Relaxed point defects in TaNb3C4 (Cmmm)

Each is one defect in a periodic cell, named by the atoms that it adds and removes. Nearby atoms may have rearranged, and its site needn't be the most stable one. Unless it was free, the lattice is the bulk crystal's, which may come from another functional.

Si in place of one Ta atom (C36Nb27SiTa8), relaxed in r2SCAN:
72
Lattice="0 8.9537 -3.1667 0 0 -9.5 -9.4959 4.4769 0" pbc="T T T"
C -1.478 8.953 -11.173
Nb -1.588 6.709 -11.079
C -7.903 8.953 -11.079
C -4.764 8.956 -11.077
Nb -7.912 11.185 -11.085
C 0 2.112 -9.501
C -3.162 2.25 -9.5
Nb -6.321 4.476 -9.506
Ta -3.167 4.486 -9.506
Nb -0.007 4.494 -9.498
C -6.334 6.726 -9.498
C -3.167 6.705 -9.5
Nb -3.174 8.95 -9.491
Ta -0.005 8.949 -9.486
Ta -6.337 8.963 -9.51
C -9.495 11.202 -9.505
C -6.329 11.183 -9.499
C -8.013 4.475 -8.002
Nb -4.753 2.241 -7.918
Nb -1.589 2.236 -7.916
C -4.733 4.476 -7.911
C -1.597 4.478 -7.92
Nb -7.909 6.711 -7.912
Nb -4.732 6.707 -7.916
Nb -1.58 6.719 -7.916
C -7.899 8.953 -7.923
C -4.763 8.95 -7.916
C -1.573 8.954 -7.915
Nb -7.914 11.196 -7.914
C -3.166 2.247 -6.332
C -0.001 2.223 -6.34
Nb -6.332 4.473 -6.317
Ta -3.153 4.477 -6.339
Nb 0 4.477 -6.333
C -6.329 6.724 -6.336
C -3.167 6.707 -6.33
C 0.001 6.731 -6.326
Ta -6.343 8.953 -6.328
Nb -3.164 8.958 -6.349
C -6.33 11.183 -6.334
Nb -1.582 2.235 -4.753
C -7.923 4.476 -4.751
C -4.733 4.48 -4.75
Nb -7.916 6.712 -4.75
Nb -4.763 6.723 -4.75
Nb -1.587 6.719 -4.754
C -4.762 8.955 -4.756
Nb -7.907 11.194 -4.751
Nb -4.748 2.238 -4.75
C -1.597 4.477 -4.744
C -7.899 8.953 -4.747
C -1.483 8.956 -4.664
C -3.167 2.247 -3.168
C -0.001 2.228 -3.162
Ta -9.49 4.482 -3.18
Nb -6.322 4.481 -3.176
Ta -3.159 4.467 -3.157
C -6.329 6.725 -3.167
C -3.162 6.704 -3.169
C 0 6.842 -3.166
Nb -9.489 8.937 -3.169
Ta -6.329 8.945 -3.16
Nb -3.175 8.955 -3.161
C -6.334 11.181 -3.167
Nb -4.743 2.236 -1.581
Nb -1.584 2.246 -1.582
C -4.732 4.475 -1.589
C -1.592 4.478 -1.587
Nb -7.908 6.722 -1.588
Nb -4.748 6.715 -1.583
C -8.018 4.478 -1.494
Si 0 0 0

Si in place of one Nb atom (C36Nb26SiTa9), relaxed in r2SCAN:
72
Lattice="0 8.9537 -3.1667 0 0 -9.5 -9.4959 4.4769 0" pbc="T T T"
Nb -1.574 6.705 -11.068
C -4.768 8.947 -11.083
C -7.897 8.957 -11.079
C -1.563 8.955 -11.086
Nb -7.902 11.177 -11.088
Nb -4.741 11.181 -11.074
C -3.159 2.252 -9.508
Nb -6.32 4.472 -9.504
Ta -3.162 4.472 -9.498
Nb -0.008 4.491 -9.502
C -3.17 6.7 -9.508
Ta -0.002 8.946 -9.496
Ta -6.329 8.961 -9.504
Nb -3.165 8.954 -9.5
C -9.485 11.209 -9.505
C -6.341 11.176 -9.495
C -9.399 6.708 -9.404
C -6.433 6.726 -9.398
Nb -1.598 2.24 -7.908
C -4.732 4.477 -7.916
C -1.598 4.477 -7.917
C -7.928 4.595 -7.916
Si -7.913 6.715 -7.917
Nb -4.733 6.714 -7.925
Nb -1.589 6.726 -7.926
C -7.899 8.836 -7.918
C -4.768 8.952 -7.914
C -1.563 8.96 -7.917
Nb -7.924 11.208 -7.912
C -9.393 6.704 -6.435
C -6.427 6.722 -6.43
C -3.16 2.254 -6.325
Nb -6.323 4.463 -6.331
Ta -3.169 4.481 -6.335
Nb -0.01 4.482 -6.329
C -3.172 6.702 -6.325
Ta -6.328 8.95 -6.329
Nb -3.15 8.944 -6.332
C -9.492 11.207 -6.337
C -6.334 11.176 -6.341
Nb -4.756 2.249 -4.766
C -7.93 4.473 -4.754
Nb -1.567 6.713 -4.759
C -4.766 8.948 -4.755
C -7.896 8.952 -4.757
Nb -1.588 2.236 -4.744
C -4.727 4.48 -4.749
C -1.603 4.473 -4.749
Nb -7.921 6.712 -4.722
Nb -4.756 6.708 -4.736
C -1.565 8.96 -4.745
Nb -7.913 11.192 -4.75
Nb -4.764 11.194 -4.741
Ta 0.001 0.001 -3.165
C -3.158 2.248 -3.166
C -0.012 2.225 -3.165
Nb -6.333 4.48 -3.164
Ta -3.165 4.477 -3.167
C -6.318 6.729 -3.168
C -3.173 6.706 -3.167
Nb -9.493 8.951 -3.169
Ta -6.331 8.952 -3.168
Nb -3.181 8.963 -3.168
C -9.493 11.208 -3.159
C -6.335 11.177 -3.163
Nb -1.574 2.246 -1.597
C -7.931 4.479 -1.577
C -4.728 4.481 -1.585
C -1.604 4.474 -1.585
Nb -7.905 6.719 -1.611
Nb -4.743 6.717 -1.589
Ta -0.002 0.004 -0.004

Si in place of one C atom (C35Nb27SiTa9), relaxed in r2SCAN:
72
Lattice="0 8.9537 -3.1667 0 0 -9.5 -9.4959 4.4769 0" pbc="T T T"
Nb -4.745 6.713 -11.082
Nb -1.575 6.713 -11.077
C -1.572 8.948 -11.082
C -7.886 8.957 -11.086
C -4.767 8.954 -11.083
Nb -7.92 11.194 -11.085
C -3.179 2.25 -9.5
Si 0 2.25 -9.5
Nb -6.32 4.479 -9.503
Ta -3.172 4.472 -9.498
Nb -0.005 4.65 -9.497
C -6.317 6.727 -9.5
C -3.164 6.704 -9.498
Ta -6.329 8.952 -9.501
Nb -3.174 8.955 -9.496
Ta -0.004 8.95 -9.496
C -6.338 11.178 -9.5
C -9.491 11.264 -9.499
Nb -4.751 2.24 -7.918
C -7.923 4.471 -7.916
C -4.73 4.478 -7.916
C -1.609 4.487 -7.91
Nb -4.749 6.713 -7.922
Nb -1.564 6.721 -7.91
C -4.773 8.949 -7.917
C -7.888 8.963 -7.91
C -1.567 8.957 -7.915
Nb -7.927 11.201 -7.911
Nb -1.71 2.238 -7.809
Nb -7.787 6.71 -7.807
C 0.001 2.23 -6.322
C -3.211 2.254 -6.298
Nb -6.327 4.475 -6.331
Ta -3.174 4.482 -6.332
Nb -0.001 4.485 -6.33
C -6.285 6.733 -6.299
C -3.159 6.702 -6.336
C 0 6.729 -6.334
Ta 0 8.946 -6.336
Ta -6.325 8.96 -6.328
Nb -3.168 8.95 -6.339
C -6.337 11.179 -6.332
Nb -1.595 2.241 -4.752
C -1.606 4.473 -4.752
Nb -4.768 6.721 -4.751
Nb -1.569 6.703 -4.758
C -1.57 8.94 -4.755
C -7.889 8.951 -4.751
C -4.76 8.96 -4.751
Nb -7.931 11.182 -4.759
Nb -4.727 2.231 -4.749
C -7.93 4.481 -4.747
C -4.73 4.477 -4.75
Nb -7.901 6.713 -4.749
C -0.001 2.219 -3.178
C -3.21 2.253 -3.201
Nb -6.323 4.476 -3.168
Ta -3.171 4.485 -3.168
C -6.285 6.731 -3.202
C -3.157 6.703 -3.166
C -0.004 6.668 -3.167
Nb -9.492 8.957 -3.171
Ta -6.322 8.957 -3.17
Nb -3.168 8.955 -3.166
C -6.332 11.177 -3.168
Ta -9.493 13.266 -3.17
Nb -1.709 2.228 -1.693
Nb -7.784 6.7 -1.69
Nb -4.749 2.241 -1.578
C -7.925 4.462 -1.589
C -4.728 4.476 -1.584
C -1.612 4.481 -1.586
